Relaxed structures from a DFT study of an adlayer of EtCp on Al/Ir-terminated IrAl(110)

They can include metastable forms and reference structures, such as a clean host or a free molecule. Learned potentials proposed many of the starting structures, and made any amorphous part.

A slab (Al56C7H9Ir56), relaxed in rev-vdW-DF2 with the first 56 atoms held:
128
Lattice="14.7277 0 0 -4.9092 12.1497 0 0 0 27.5" pbc="T T F"
Al 3.682 0 6
Al 11.046 0 6
Ir 1.227 0.868 6
Ir 8.591 0.868 6
Al 6.137 1.736 6
Al 13.5 1.736 6
Ir 3.682 2.603 6
Ir 11.046 2.603 6
Al 1.227 3.471 6
Al 8.591 3.471 6
Ir -1.227 4.339 6
Ir 6.137 4.339 6
Al 3.682 5.207 6
Al 11.046 5.207 6
Ir 1.227 6.075 6
Ir 8.591 6.075 6
Al -1.227 6.943 6
Al 6.137 6.943 6
Ir 3.682 7.811 6
Ir 11.046 7.811 6
Al 1.227 8.678 6
Al 8.591 8.678 6
Ir -1.227 9.546 6
Ir 6.137 9.546 6
Al -3.682 10.414 6
Al 3.682 10.414 6
Ir 1.227 11.282 6
Ir 8.591 11.282 6
Al 0 0 8.126
Al 7.364 0 8.126
Ir 4.909 0.868 8.126
Ir 12.273 0.868 8.126
Al 2.455 1.736 8.126
Al 9.819 1.736 8.126
Ir 0 2.603 8.126
Ir 7.364 2.603 8.126
Al 4.909 3.471 8.126
Al 12.273 3.471 8.126
Ir 2.455 4.339 8.126
Ir 9.819 4.339 8.126
Al 0 5.207 8.126
Al 7.364 5.207 8.126
Ir -2.455 6.075 8.126
Ir 4.909 6.075 8.126
Al 2.455 6.943 8.126
Al 9.819 6.943 8.126
Ir 0 7.811 8.126
Ir 7.364 7.811 8.126
Al -2.455 8.678 8.126
Al 4.909 8.678 8.126
Ir 2.455 9.546 8.126
Ir 9.819 9.546 8.126
Al 0 10.414 8.126
Al 7.364 10.414 8.126
Ir -2.455 11.282 8.126
Ir 4.909 11.282 8.126
Ir 1.215 0.897 10.207
Ir 8.591 0.864 10.193
Ir 3.68 2.607 10.196
Ir -1.206 4.303 10.246
Ir 6.136 4.335 10.194
Ir 1.233 6.073 10.194
Ir 8.586 6.076 10.193
Al -1.218 6.949 10.245
Ir 3.681 7.81 10.192
Ir 11.041 7.816 10.183
Ir -1.222 9.545 10.192
Ir 6.131 9.548 10.196
Ir 1.229 11.286 10.192
Ir 8.569 11.303 10.206
Al 3.684 0 10.258
Al 6.135 1.735 10.265
Al 13.499 1.735 10.312
Ir 11.071 2.575 10.253
Al 1.239 3.474 10.29
Al 8.589 3.468 10.259
Al 3.687 5.208 10.258
Al 11.049 5.209 10.264
Al 6.133 6.94 10.268
Al 1.228 8.681 10.268
Al 8.589 8.679 10.259
Al -3.677 10.412 10.26
Al 3.676 10.41 10.259
Al 6.13 12.137 10.289
Ir -2.436 6.146 12.241
Ir 4.912 0.861 12.271
Ir 7.354 2.6 12.274
Ir 2.488 4.363 12.28
Ir 9.765 4.373 12.266
Ir 4.898 6.072 12.271
Ir -0.002 7.821 12.275
Ir 7.358 7.811 12.272
Ir 9.811 9.54 12.264
Ir 2.456 9.551 12.27
Ir -2.433 11.286 12.264
Ir 4.875 11.254 12.28
Ir 12.311 0.846 12.413
Al 9.782 1.712 12.409
Ir -0.002 2.558 12.414
Al 0.028 5.235 12.429
Al -4.859 12.086 12.385
Al 2.486 1.745 12.459
Al 4.923 3.466 12.521
Al 12.209 3.589 12.524
Al 7.326 5.213 12.508
Al 2.454 6.967 12.52
Al 9.82 6.964 12.468
Al -2.452 8.712 12.521
Al 4.898 8.654 12.518
Al 0.01 10.411 12.521
Al 7.347 10.387 12.461
Al 2.434 12.146 12.521
C 13.208 0.833 14.452
C -0.3 1.709 14.452
C 12.052 1.7 14.468
C -0.755 3.08 14.461
C 12.475 3.138 14.541
H 9.998 4.484 14.62
H 11.116 1.379 14.932
H -0.163 3.87 14.931
H 0.611 1.386 14.961
H 8.317 12.012 14.951
H 12.315 5.038 15.505
C 11.88 4.029 15.617
C 10.362 4.124 15.615
H 9.873 3.155 15.798
H 10.001 4.836 16.371
H 12.209 3.657 16.61

A slab (Al56C7H9Ir56), relaxed in rev-vdW-DF2 with the first 56 atoms held:
128
Lattice="14.7277 0 0 -4.9092 12.1497 0 0 0 27.5" pbc="T T F"
Al 3.682 0 6
Al 11.046 0 6
Ir 1.227 0.868 6
Ir 8.591 0.868 6
Al 6.137 1.736 6
Al 13.5 1.736 6
Ir 3.682 2.603 6
Ir 11.046 2.603 6
Al 1.227 3.471 6
Al 8.591 3.471 6
Ir -1.227 4.339 6
Ir 6.137 4.339 6
Al 3.682 5.207 6
Al 11.046 5.207 6
Ir 1.227 6.075 6
Ir 8.591 6.075 6
Al -1.227 6.943 6
Al 6.137 6.943 6
Ir 3.682 7.811 6
Ir 11.046 7.811 6
Al 1.227 8.678 6
Al 8.591 8.678 6
Ir -1.227 9.546 6
Ir 6.137 9.546 6
Al -3.682 10.414 6
Al 3.682 10.414 6
Ir 1.227 11.282 6
Ir 8.591 11.282 6
Al 0 0 8.126
Al 7.364 0 8.126
Ir 4.909 0.868 8.126
Ir 12.273 0.868 8.126
Al 2.455 1.736 8.126
Al 9.819 1.736 8.126
Ir 0 2.603 8.126
Ir 7.364 2.603 8.126
Al 4.909 3.471 8.126
Al 12.273 3.471 8.126
Ir 2.455 4.339 8.126
Ir 9.819 4.339 8.126
Al 0 5.207 8.126
Al 7.364 5.207 8.126
Ir -2.455 6.075 8.126
Ir 4.909 6.075 8.126
Al 2.455 6.943 8.126
Al 9.819 6.943 8.126
Ir 0 7.811 8.126
Ir 7.364 7.811 8.126
Al -2.455 8.678 8.126
Al 4.909 8.678 8.126
Ir 2.455 9.546 8.126
Ir 9.819 9.546 8.126
Al 0 10.414 8.126
Al 7.364 10.414 8.126
Ir -2.455 11.282 8.126
Ir 4.909 11.282 8.126
Ir 1.231 0.863 10.197
Ir 8.573 0.899 10.212
Ir 3.703 2.58 10.212
Ir 11.044 2.604 10.197
Ir -1.227 4.335 10.193
Ir 6.159 4.307 10.229
Ir 1.222 6.078 10.191
Ir 8.597 6.072 10.195
Ir 3.679 7.813 10.191
Ir 11.046 7.809 10.194
Ir -1.229 9.546 10.197
Ir 6.142 9.542 10.192
Ir 1.204 11.303 10.2
Ir 8.593 11.285 10.194
Al 6.134 1.739 10.307
Al 13.5 1.735 10.27
Al 1.228 3.468 10.251
Al 8.599 3.473 10.293
Al 3.686 5.207 10.265
Al 11.051 5.208 10.258
Al -1.229 6.941 10.271
Al 6.14 6.943 10.257
Al 1.225 8.68 10.262
Al 8.592 8.679 10.27
Al -3.684 10.411 10.262
Al 3.685 10.412 10.263
Al -1.239 12.14 10.286
Al 6.139 12.148 10.26
Ir 12.276 0.858 12.273
Ir 0.009 2.607 12.269
Ir 2.429 4.338 12.252
Ir 9.851 4.356 12.277
Ir 4.926 6.092 12.26
Ir 12.265 6.066 12.274
Ir 0.002 7.809 12.275
Ir 7.362 7.811 12.276
Ir 2.45 9.534 12.267
Ir 9.824 9.548 12.271
Ir -2.472 11.258 12.281
Ir 4.933 11.282 12.264
Ir 4.934 0.877 12.388
Al 2.452 1.721 12.446
Ir 7.339 2.57 12.429
Al 7.383 5.226 12.441
Al 2.503 12.086 12.387
Al 14.718 0.002 12.507
Al 9.846 1.739 12.464
Al 4.851 3.527 12.546
Al 12.296 3.462 12.515
Al -0.016 5.211 12.505
Al 2.46 6.938 12.483
Al 9.822 6.962 12.516
Al -2.458 8.655 12.511
Al 4.91 8.688 12.509
Al -0.006 10.405 12.483
Al 7.375 10.405 12.514
C 6.871 1.632 14.433
C 5.433 1.214 14.53
C 6.931 3.062 14.612
H 7.66 0.966 14.799
H 2.656 1.829 14.909
C 4.72 2.416 15.018
C 5.576 3.502 14.984
H 7.816 3.575 14.992
H 5.224 0.279 15.062
H 2.657 4.371 15.056
H 5.327 4.517 15.292
C 3.339 2.377 15.59
C 2.735 3.728 15.951
H 1.721 3.601 16.356
H 3.389 1.728 16.486
H 3.341 4.255 16.702

A slab (Al56C7H9Ir56), relaxed in rev-vdW-DF2 with the first 56 atoms held:
128
Lattice="14.7277 0 0 -4.9092 12.1497 0 0 0 27.5" pbc="T T F"
Al 3.682 0 6
Al 11.046 0 6
Ir 1.227 0.868 6
Ir 8.591 0.868 6
Al 6.137 1.736 6
Al 13.5 1.736 6
Ir 3.682 2.603 6
Ir 11.046 2.603 6
Al 1.227 3.471 6
Al 8.591 3.471 6
Ir -1.227 4.339 6
Ir 6.137 4.339 6
Al 3.682 5.207 6
Al 11.046 5.207 6
Ir 1.227 6.075 6
Ir 8.591 6.075 6
Al -1.227 6.943 6
Al 6.137 6.943 6
Ir 3.682 7.811 6
Ir 11.046 7.811 6
Al 1.227 8.678 6
Al 8.591 8.678 6
Ir -1.227 9.546 6
Ir 6.137 9.546 6
Al -3.682 10.414 6
Al 3.682 10.414 6
Ir 1.227 11.282 6
Ir 8.591 11.282 6
Al 0 0 8.126
Al 7.364 0 8.126
Ir 4.909 0.868 8.126
Ir 12.273 0.868 8.126
Al 2.455 1.736 8.126
Al 9.819 1.736 8.126
Ir 0 2.603 8.126
Ir 7.364 2.603 8.126
Al 4.909 3.471 8.126
Al 12.273 3.471 8.126
Ir 2.455 4.339 8.126
Ir 9.819 4.339 8.126
Al 0 5.207 8.126
Al 7.364 5.207 8.126
Ir -2.455 6.075 8.126
Ir 4.909 6.075 8.126
Al 2.455 6.943 8.126
Al 9.819 6.943 8.126
Ir 0 7.811 8.126
Ir 7.364 7.811 8.126
Al -2.455 8.678 8.126
Al 4.909 8.678 8.126
Ir 2.455 9.546 8.126
Ir 9.819 9.546 8.126
Al 0 10.414 8.126
Al 7.364 10.414 8.126
Ir -2.455 11.282 8.126
Ir 4.909 11.282 8.126
Ir 1.227 0.867 10.194
Ir 8.591 0.868 10.193
Ir 3.679 2.603 10.197
Ir 11.05 2.602 10.191
Ir -1.227 4.343 10.194
Ir 6.115 4.358 10.196
Ir 1.23 6.071 10.197
Ir 8.571 6.11 10.218
Ir 3.701 7.785 10.21
Ir 11.042 7.811 10.198
Ir -1.226 9.541 10.193
Ir 6.159 9.518 10.229
Ir 1.222 11.286 10.191
Ir 8.599 11.28 10.193
Al 11.051 0.002 10.255
Al 6.134 1.736 10.263
Al 13.503 1.739 10.267
Al 1.224 3.468 10.264
Al 8.594 3.47 10.263
Al 3.668 5.195 10.28
Al 11.047 5.207 10.26
Al -1.227 6.943 10.271
Al 6.138 6.947 10.308
Al 1.228 8.676 10.254
Al 8.598 8.68 10.298
Al -3.675 10.415 10.258
Al 3.681 10.412 10.268
Al -1.229 12.147 10.271
Ir 4.908 0.866 12.275
Ir 12.279 0.872 12.271
Ir 0.003 2.607 12.272
Ir 7.361 2.59 12.267
Ir 2.439 4.319 12.28
Ir 9.839 4.343 12.265
Ir 12.274 6.066 12.273
Ir 0.011 7.817 12.272
Ir 2.422 9.543 12.262
Ir 9.856 9.563 12.279
Ir -2.462 11.273 12.273
Ir 4.924 11.299 12.262
Al 7.409 5.146 12.389
Ir 4.937 6.071 12.375
Al 7.398 10.436 12.426
Al 0.008 0.021 12.52
Al 2.448 1.714 12.511
Al 9.823 1.75 12.5
Al 4.905 3.456 12.482
Al 12.283 3.465 12.515
Al -0.01 5.21 12.507
Al 2.445 6.927 12.462
Al 9.841 6.95 12.47
Ir 7.329 7.795 12.451
Al -2.428 8.67 12.514
Al 4.831 8.709 12.498
Al -0.015 10.42 12.517
Al 2.454 12.14 12.491
C 6.844 6.832 14.447
C 5.395 6.453 14.5
H 5.407 10.818 14.61
C 6.946 8.25 14.681
H 7.609 6.13 14.796
C 4.718 7.686 14.94
H 5.142 5.535 15.043
C 5.605 8.737 15.056
H 7.851 8.728 15.058
H 3.654 7.735 15.175
H 3.14 10.093 15.383
C 5.311 10.131 15.498
C 3.932 10.33 16.113
H 6.111 10.466 16.184
H 3.795 11.376 16.422
H 3.789 9.688 16.995

A slab (Al56C7H9Ir56), relaxed in rev-vdW-DF2 with the first 56 atoms held:
128
Lattice="14.7277 0 0 -4.9092 12.1497 0 0 0 27.5" pbc="T T F"
Al 3.682 0 6
Al 11.046 0 6
Ir 1.227 0.868 6
Ir 8.591 0.868 6
Al 6.137 1.736 6
Al 13.5 1.736 6
Ir 3.682 2.603 6
Ir 11.046 2.603 6
Al 1.227 3.471 6
Al 8.591 3.471 6
Ir -1.227 4.339 6
Ir 6.137 4.339 6
Al 3.682 5.207 6
Al 11.046 5.207 6
Ir 1.227 6.075 6
Ir 8.591 6.075 6
Al -1.227 6.943 6
Al 6.137 6.943 6
Ir 3.682 7.811 6
Ir 11.046 7.811 6
Al 1.227 8.678 6
Al 8.591 8.678 6
Ir -1.227 9.546 6
Ir 6.137 9.546 6
Al -3.682 10.414 6
Al 3.682 10.414 6
Ir 1.227 11.282 6
Ir 8.591 11.282 6
Al 0 0 8.126
Al 7.364 0 8.126
Ir 4.909 0.868 8.126
Ir 12.273 0.868 8.126
Al 2.455 1.736 8.126
Al 9.819 1.736 8.126
Ir 0 2.603 8.126
Ir 7.364 2.603 8.126
Al 4.909 3.471 8.126
Al 12.273 3.471 8.126
Ir 2.455 4.339 8.126
Ir 9.819 4.339 8.126
Al 0 5.207 8.126
Al 7.364 5.207 8.126
Ir -2.455 6.075 8.126
Ir 4.909 6.075 8.126
Al 2.455 6.943 8.126
Al 9.819 6.943 8.126
Ir 0 7.811 8.126
Ir 7.364 7.811 8.126
Al -2.455 8.678 8.126
Al 4.909 8.678 8.126
Ir 2.455 9.546 8.126
Ir 9.819 9.546 8.126
Al 0 10.414 8.126
Al 7.364 10.414 8.126
Ir -2.455 11.282 8.126
Ir 4.909 11.282 8.126
Ir 1.222 0.869 10.195
Ir 8.597 0.865 10.191
Ir 3.66 2.623 10.205
Ir 11.048 2.607 10.193
Ir -1.224 4.335 10.196
Ir 6.125 4.366 10.204
Ir 8.589 6.076 10.197
Al -1.231 6.938 10.247
Ir 11.045 7.806 10.194
Ir 6.143 9.544 10.194
Ir -1.235 9.553 10.186
Al 3.69 10.417 10.248
Ir 1.224 11.285 10.184
Ir 8.591 11.282 10.192
Al 11.048 0.002 10.269
Al 6.142 1.732 10.259
Al 13.496 1.732 10.259
Al 1.223 3.462 10.294
Al 8.594 3.47 10.257
Al 3.681 5.205 10.321
Al 11.046 5.207 10.269
Ir 1.256 6.043 10.25
Al 6.149 6.944 10.291
Ir 3.704 7.773 10.25
Al 1.228 8.678 10.264
Al 8.597 8.679 10.259
Al -3.685 10.411 10.268
Al -1.23 12.147 10.257
Ir -0.063 7.821 12.243
Ir 2.468 9.61 12.244
Ir 4.904 0.852 12.261
Ir 12.277 0.873 12.271
Ir -0.033 2.576 12.281
Ir 7.387 2.604 12.263
Ir 9.82 4.329 12.271
Ir -2.454 6.08 12.274
Ir 7.399 7.832 12.279
Ir 9.812 9.542 12.271
Ir -2.459 11.279 12.272
Ir 4.91 11.289 12.275
Al 4.964 3.406 12.376
Ir 2.506 4.305 12.428
Al -0.023 5.187 12.428
Ir 4.917 6.023 12.421
Al 4.938 8.701 12.427
Al 7.367 0.028 12.518
Al 2.433 1.704 12.451
Al 9.83 1.729 12.52
Al 12.256 3.474 12.516
Al 7.396 5.213 12.461
Al 9.84 6.936 12.519
Al 2.373 7.058 12.537
Al -2.484 8.685 12.522
Al -0.004 10.412 12.477
Al 7.368 10.437 12.518
Al 9.81 12.125 12.518
C 3.381 4.309 14.502
C 2.243 5.205 14.486
C 4.609 5.188 14.465
C 2.689 6.624 14.537
C 4.177 6.564 14.491
H 1.297 4.904 14.944
H 4.786 7.349 14.943
H 4.167 2.349 14.999
H 5.529 4.857 14.952
H 2.423 2.535 15.228
H 2.212 7.299 15.252
C 3.391 3.053 15.351
C 3.62 3.374 16.834
H 4.595 3.856 16.998
H 2.84 4.048 17.218
H 3.598 2.452 17.431

A slab (Al56C14H18Ir56), relaxed in rev-vdW-DF2 with the first 56 atoms held:
144
Lattice="14.7277 0 0 -4.9092 12.1497 0 0 0 27.5" pbc="T T F"
Al 3.682 0 6
Al 11.046 0 6
Ir 1.227 0.868 6
Ir 8.591 0.868 6
Al 6.137 1.736 6
Al 13.5 1.736 6
Ir 3.682 2.603 6
Ir 11.046 2.603 6
Al 1.227 3.471 6
Al 8.591 3.471 6
Ir -1.227 4.339 6
Ir 6.137 4.339 6
Al 3.682 5.207 6
Al 11.046 5.207 6
Ir 1.227 6.075 6
Ir 8.591 6.075 6
Al -1.227 6.943 6
Al 6.137 6.943 6
Ir 3.682 7.811 6
Ir 11.046 7.811 6
Al 1.227 8.678 6
Al 8.591 8.678 6
Ir -1.227 9.546 6
Ir 6.137 9.546 6
Al -3.682 10.414 6
Al 3.682 10.414 6
Ir 1.227 11.282 6
Ir 8.591 11.282 6
Al 0 0 8.126
Al 7.364 0 8.126
Ir 4.909 0.868 8.126
Ir 12.273 0.868 8.126
Al 2.455 1.736 8.126
Al 9.819 1.736 8.126
Ir 0 2.603 8.126
Ir 7.364 2.603 8.126
Al 4.909 3.471 8.126
Al 12.273 3.471 8.126
Ir 2.455 4.339 8.126
Ir 9.819 4.339 8.126
Al 0 5.207 8.126
Al 7.364 5.207 8.126
Ir -2.455 6.075 8.126
Ir 4.909 6.075 8.126
Al 2.455 6.943 8.126
Al 9.819 6.943 8.126
Ir 0 7.811 8.126
Ir 7.364 7.811 8.126
Al -2.455 8.678 8.126
Al 4.909 8.678 8.126
Ir 2.455 9.546 8.126
Ir 9.819 9.546 8.126
Al 0 10.414 8.126
Al 7.364 10.414 8.126
Ir -2.455 11.282 8.126
Ir 4.909 11.282 8.126
Ir 1.215 0.892 10.206
Ir 8.579 0.892 10.206
Ir -1.205 4.3 10.243
Ir 6.159 4.3 10.243
Ir 1.227 6.074 10.194
Ir 8.591 6.074 10.194
Al -1.223 6.949 10.244
Al 6.141 6.949 10.244
Ir 3.676 7.815 10.18
Ir 11.04 7.815 10.18
Ir -1.226 9.546 10.191
Ir 6.138 9.546 10.192
Al -3.683 10.406 10.249
Al 3.681 10.406 10.249
Ir 1.207 11.307 10.203
Ir 8.571 11.307 10.203
Al 6.137 1.735 10.311
Al 13.501 1.735 10.311
Ir 3.707 2.575 10.254
Ir 11.071 2.575 10.254
Al 1.236 3.47 10.272
Al 8.6 3.469 10.272
Al 3.689 5.208 10.255
Al 11.053 5.208 10.255
Al 1.226 8.681 10.258
Al 8.59 8.681 10.258
Al -1.231 12.134 10.281
Al 6.133 12.134 10.281
Ir -2.444 6.138 12.236
Ir 4.919 6.138 12.236
Ir 2.424 4.382 12.273
Ir 9.787 4.383 12.274
Ir -0.008 7.821 12.273
Ir 7.356 7.821 12.273
Ir 2.453 9.541 12.262
Ir 9.816 9.541 12.262
Ir -2.473 11.249 12.272
Ir 4.89 11.249 12.272
Ir 4.952 0.842 12.413
Ir 12.316 0.842 12.413
Al 2.45 1.705 12.382
Al 9.814 1.705 12.382
Ir -0.003 2.556 12.424
Ir 7.361 2.556 12.424
Al -0.008 5.247 12.433
Al 7.355 5.247 12.434
Al -4.876 12.079 12.392
Al 2.488 12.079 12.392
Al 4.859 3.587 12.523
Al 12.223 3.587 12.522
Al 2.456 6.981 12.475
Al 9.82 6.981 12.475
Al -2.465 8.683 12.537
Al 4.899 8.683 12.537
Al -0.008 10.383 12.463
Al 7.356 10.383 12.463
C 5.841 0.83 14.452
C 13.204 0.831 14.452
C -0.311 1.716 14.459
C 4.678 1.69 14.462
C 7.053 1.716 14.459
C 12.042 1.69 14.462
C -0.774 3.084 14.466
C 5.089 3.131 14.539
C 6.589 3.085 14.467
C 12.453 3.131 14.538
H 2.598 4.442 14.601
H 9.961 4.439 14.599
H 3.746 1.358 14.927
H 11.11 1.358 14.927
H -0.19 3.881 14.935
H 7.173 3.881 14.936
H 0.6 1.395 14.968
H 7.963 1.395 14.968
H 0.956 12.009 14.951
H 8.32 12.009 14.951
H 4.897 5.03 15.502
H 12.261 5.03 15.501
C 4.479 4.014 15.614
C 11.844 4.014 15.613
C 2.958 4.087 15.601
C 10.323 4.085 15.6
H 2.489 3.107 15.783
H 9.854 3.106 15.785
H 2.581 4.792 16.356
H 9.945 4.793 16.354
H 4.804 3.648 16.611
H 12.169 3.648 16.61

A slab (Al56C14H18Ir56), relaxed in rev-vdW-DF2 with the first 56 atoms held:
144
Lattice="14.7277 0 0 -4.9092 12.1497 0 0 0 27.5" pbc="T T F"
Al 3.682 0 6
Al 11.046 0 6
Ir 1.227 0.868 6
Ir 8.591 0.868 6
Al 6.137 1.736 6
Al 13.5 1.736 6
Ir 3.682 2.603 6
Ir 11.046 2.603 6
Al 1.227 3.471 6
Al 8.591 3.471 6
Ir -1.227 4.339 6
Ir 6.137 4.339 6
Al 3.682 5.207 6
Al 11.046 5.207 6
Ir 1.227 6.075 6
Ir 8.591 6.075 6
Al -1.227 6.943 6
Al 6.137 6.943 6
Ir 3.682 7.811 6
Ir 11.046 7.811 6
Al 1.227 8.678 6
Al 8.591 8.678 6
Ir -1.227 9.546 6
Ir 6.137 9.546 6
Al -3.682 10.414 6
Al 3.682 10.414 6
Ir 1.227 11.282 6
Ir 8.591 11.282 6
Al 0 0 8.126
Al 7.364 0 8.126
Ir 4.909 0.868 8.126
Ir 12.273 0.868 8.126
Al 2.455 1.736 8.126
Al 9.819 1.736 8.126
Ir 0 2.603 8.126
Ir 7.364 2.603 8.126
Al 4.909 3.471 8.126
Al 12.273 3.471 8.126
Ir 2.455 4.339 8.126
Ir 9.819 4.339 8.126
Al 0 5.207 8.126
Al 7.364 5.207 8.126
Ir -2.455 6.075 8.126
Ir 4.909 6.075 8.126
Al 2.455 6.943 8.126
Al 9.819 6.943 8.126
Ir 0 7.811 8.126
Ir 7.364 7.811 8.126
Al -2.455 8.678 8.126
Al 4.909 8.678 8.126
Ir 2.455 9.546 8.126
Ir 9.819 9.546 8.126
Al 0 10.414 8.126
Al 7.364 10.414 8.126
Ir -2.455 11.282 8.126
Ir 4.909 11.282 8.126
Ir 1.253 0.836 10.225
Ir 8.585 0.872 10.194
Al 13.501 1.734 10.247
Ir 3.703 2.575 10.207
Ir 11.044 2.602 10.188
Ir -1.221 4.331 10.181
Ir 6.134 4.338 10.194
Al 3.678 5.203 10.247
Ir 1.23 6.076 10.186
Al -1.222 6.945 10.239
Ir 3.687 7.807 10.196
Ir 11.018 7.841 10.244
Ir 6.15 9.523 10.206
Ir -1.254 9.581 10.216
Ir 1.215 11.304 10.195
Ir 8.614 11.254 10.204
Al 3.679 0.002 10.305
Al 11.042 0.004 10.257
Al 6.15 1.741 10.274
Al 1.235 3.472 10.264
Al 8.59 3.472 10.252
Al 11.047 5.208 10.264
Ir 8.57 6.11 10.252
Al 6.123 6.943 10.289
Al 1.228 8.672 10.262
Al 8.588 8.674 10.305
Al -3.678 10.418 10.316
Al 3.679 10.415 10.254
Ir -2.383 6.057 12.241
Ir 12.28 0.876 12.26
Ir -0.005 2.597 12.257
Ir 7.377 2.6 12.28
Ir 9.824 4.276 12.262
Ir 2.477 4.363 12.261
Ir 4.866 6.053 12.279
Ir -0.006 7.787 12.264
Ir 2.464 9.547 12.265
Ir 4.894 11.277 12.264
Al 14.71 0.011 12.408
Ir 4.907 0.84 12.373
Al 7.329 5.191 12.408
Ir 7.354 7.861 12.413
Al -2.43 8.664 12.415
Ir 9.773 9.533 12.415
Al 0.044 10.346 12.391
Al 7.313 10.482 12.387
Al 9.832 1.703 12.511
Al 2.457 1.826 12.509
Al 4.919 3.46 12.474
Al 12.288 3.469 12.468
Al 0.037 5.192 12.511
Al 9.91 6.825 12.542
Al 2.425 6.951 12.532
Al 4.88 8.668 12.459
Ir -2.418 11.329 12.462
Al 2.462 12.146 12.484
C 4.418 0.529 14.504
C 9.544 7.231 14.55
C 8.05 7.331 14.471
C 7.635 8.715 14.45
C 10.006 8.658 14.458
C 8.876 9.561 14.452
C -1.339 11.442 14.45
H 0.28 1.951 14.703
H 9.973 4.444 14.675
C -2.706 11.831 14.689
H -0.935 10.484 14.797
H 7.422 6.565 14.933
H 10.957 8.928 14.926
H 6.726 9.069 14.943
H 5.372 0.451 15.036
C 3.492 1.58 14.967
H 8.877 10.529 14.959
C 2.204 1.103 15.087
H -3.463 11.146 15.073
H 3.808 2.597 15.201
H 1.724 3.874 15.397
H 11.267 6.444 15.538
C 0.993 1.835 15.561
C 10.17 6.384 15.644
C 9.741 4.923 15.656
H 8.66 4.8 15.821
C 1.271 3.212 16.152
H 0.452 1.194 16.284
H 10.271 4.355 16.434
H 0.336 3.683 16.488
H 9.925 6.833 16.63
H 1.955 3.151 17.012

A slab (Al56C14H18Ir56), relaxed in rev-vdW-DF2 with the first 56 atoms held:
144
Lattice="14.7277 0 0 -4.9092 12.1497 0 0 0 27.5" pbc="T T F"
Al 3.682 0 6
Al 11.046 0 6
Ir 1.227 0.868 6
Ir 8.591 0.868 6
Al 6.137 1.736 6
Al 13.5 1.736 6
Ir 3.682 2.603 6
Ir 11.046 2.603 6
Al 1.227 3.471 6
Al 8.591 3.471 6
Ir -1.227 4.339 6
Ir 6.137 4.339 6
Al 3.682 5.207 6
Al 11.046 5.207 6
Ir 1.227 6.075 6
Ir 8.591 6.075 6
Al -1.227 6.943 6
Al 6.137 6.943 6
Ir 3.682 7.811 6
Ir 11.046 7.811 6
Al 1.227 8.678 6
Al 8.591 8.678 6
Ir -1.227 9.546 6
Ir 6.137 9.546 6
Al -3.682 10.414 6
Al 3.682 10.414 6
Ir 1.227 11.282 6
Ir 8.591 11.282 6
Al 0 0 8.126
Al 7.364 0 8.126
Ir 4.909 0.868 8.126
Ir 12.273 0.868 8.126
Al 2.455 1.736 8.126
Al 9.819 1.736 8.126
Ir 0 2.603 8.126
Ir 7.364 2.603 8.126
Al 4.909 3.471 8.126
Al 12.273 3.471 8.126
Ir 2.455 4.339 8.126
Ir 9.819 4.339 8.126
Al 0 5.207 8.126
Al 7.364 5.207 8.126
Ir -2.455 6.075 8.126
Ir 4.909 6.075 8.126
Al 2.455 6.943 8.126
Al 9.819 6.943 8.126
Ir 0 7.811 8.126
Ir 7.364 7.811 8.126
Al -2.455 8.678 8.126
Al 4.909 8.678 8.126
Ir 2.455 9.546 8.126
Ir 9.819 9.546 8.126
Al 0 10.414 8.126
Al 7.364 10.414 8.126
Ir -2.455 11.282 8.126
Ir 4.909 11.282 8.126
Ir 1.262 0.833 10.242
Ir 8.584 0.873 10.199
Al 13.497 1.728 10.238
Ir 3.705 2.571 10.25
Ir 11.018 2.625 10.207
Ir 6.145 4.332 10.194
Ir -1.251 4.374 10.197
Ir 8.616 6.045 10.24
Ir 1.225 6.075 10.188
Al 6.131 6.941 10.239
Ir 3.687 7.804 10.19
Al 1.238 8.675 10.248
Ir -1.242 9.566 10.203
Ir 6.128 9.561 10.184
Ir 1.214 11.31 10.203
Ir 8.594 11.277 10.192
Al 3.683 0.002 10.313
Al 11.044 0.002 10.257
Al 6.145 1.735 10.28
Al 1.229 3.467 10.252
Al 8.589 3.464 10.281
Al 3.688 5.209 10.254
Al 11.044 5.209 10.307
Al -1.213 6.944 10.281
Ir 11.062 7.779 10.252
Al 8.586 8.675 10.258
Al -3.682 10.405 10.271
Al 3.68 10.411 10.258
Ir -0.043 2.612 12.23
Ir 7.29 7.824 12.237
Ir 12.257 0.867 12.263
Ir 7.368 2.601 12.293
Ir 2.456 4.391 12.256
Ir 4.913 6.099 12.272
Ir 0.042 7.822 12.272
Ir 2.463 9.539 12.26
Ir 9.789 9.59 12.274
Ir 4.906 11.275 12.269
Al 14.694 0.024 12.432
Ir 4.915 0.828 12.415
Al 12.294 3.412 12.39
Al 4.924 3.509 12.418
Ir 9.851 4.34 12.413
Al 0.013 5.215 12.42
Al 7.334 5.216 12.433
Ir 12.272 6.033 12.413
Al -2.42 8.673 12.38
Al 0.056 10.363 12.393
Ir -2.41 11.266 12.418
Al 9.823 1.711 12.471
Al 2.485 6.97 12.536
Al 9.717 7.032 12.528
Al 4.883 8.686 12.548
Al 7.331 10.42 12.476
Al 2.474 12.13 12.457
Al 2.375 1.837 12.552
C 11.987 5.18 14.448
C -1.505 11.25 14.45
C 4.199 1.338 14.482
C 10.744 4.337 14.452
C 9.614 5.238 14.466
C 11.571 6.564 14.467
C 10.076 6.665 14.544
C -2.648 12.134 14.468
C -0.274 12.11 14.45
C 2.705 1.415 14.561
H 9.69 9.448 14.592
H 2.278 4.205 14.722
H 4.815 2.112 14.945
H -1.834 4.826 14.943
H 8.667 4.955 14.931
H -2.529 7.329 14.933
H -1.495 10.279 14.95
H -3.589 11.835 14.938
H 0.639 11.766 14.942
H 10.734 3.371 14.962
H 0.969 2.191 15.534
H 8.352 7.491 15.5
C 9.45 7.539 15.615
C 9.897 8.994 15.597
C 2.065 2.25 15.658
C 2.494 3.711 15.695
H 10.976 9.105 15.786
H 3.573 3.83 15.879
H 9.356 9.593 16.345
H 1.956 4.266 16.479
H 2.293 1.786 16.641
H 9.681 7.114 16.615
